Relaxed point defects in La2CuO4 (Cmce)

Each is one defect in a periodic cell, named by the atoms that it adds and removes. Nearby atoms may have rearranged, and its site needn't be the most stable one. Unless it was free, the lattice is the bulk crystal's, which may come from another functional.

One O vacancy (Cu12La24O47), relaxed in r2SCAN:
83
Lattice="0 0 -10.8952 -7.9703 6.5822 -5.4476 15.9406 0 21.7905" pbc="T T T"
O -6.72 6.467 -12.37
La -5.323 4.767 -10.858
O -2.636 4.125 -10.636
La -2.638 4.764 -8.258
Cu -5.304 6.574 -8.17
La -0.025 1.884 -8.043
O -2.613 2.453 -7.886
O -3.926 6.456 -6.884
O -1.308 6.452 -6.775
O -6.564 6.467 -6.697
O -0.02 2.463 -5.695
La 2.658 1.827 -5.517
Cu -2.696 6.58 -5.457
La -5.264 4.698 -5.438
La -0.01 4.773 -5.362
Cu -7.806 6.572 -5.306
O -2.706 4.144 -5.146
O 1.328 0.116 -4.086
O 3.967 0.125 -4.114
O 0 4.142 -2.986
Cu -5.478 6.572 -2.866
La -2.704 4.757 -2.758
La 2.667 4.773 -2.81
La -0.001 1.827 -2.655
O 2.677 2.463 -2.476
O -2.652 2.453 -2.431
O -4.001 6.467 -1.375
O -1.334 6.466 -1.36
O 1.32 6.463 -1.367
O 0.027 2.452 -0.276
O 5.27 2.453 -0.286
La 2.682 1.884 -0.129
La 0.008 4.767 0.047
O 2.658 4.175 0.271
O 3.79 0.149 1.251
O 6.562 0.135 1.398
O 5.293 4.125 2.464
O -0.001 4.175 2.453
Cu 7.95 0.005 2.723
La 2.649 4.767 2.677
La 5.233 1.811 2.782
O 2.629 2.452 3
O 8.003 2.457 2.98
O 1.337 6.463 4.091
O 3.99 6.466 4.083
O 6.658 6.467 4.099
O 5.309 2.453 5.155
Cu 5.3 -0.001 5.433
Cu 10.626 0.01 5.44
La 7.966 1.821 5.358
La 5.361 4.757 5.482
O 2.656 4.142 5.71
O 7.979 4.129 5.728
O 6.632 0.129 6.808
O 11.965 0.129 6.811
O 9.299 0.159 6.81
O 5.363 4.144 7.87
O 10.618 4.129 7.891
Cu 7.972 0.01 8.179
Cu 13.297 -0.001 8.186
La 5.325 1.823 8.215
La 7.921 4.698 8.162
Cu 5.352 6.58 8.181
La 10.631 1.821 8.261
O 7.935 2.413 8.487
O 3.965 6.452 9.499
O 6.583 6.456 9.608
O 10.595 2.457 10.639
La 13.364 1.811 10.837
Cu 10.647 0.005 10.896
La 7.956 1.831 10.87
Cu 7.961 6.574 10.894
La 5.294 4.764 10.981
O 7.963 4.147 11.162
O 12.035 0.135 12.221
O 9.299 0.115 12.257
O 14.808 0.149 12.368
O 10.634 4.147 13.352
La 10.641 1.831 13.645
La 7.98 4.767 13.582
O 10.662 2.413 16.027
La 13.272 1.823 16.299
O 14.63 0.125 17.733
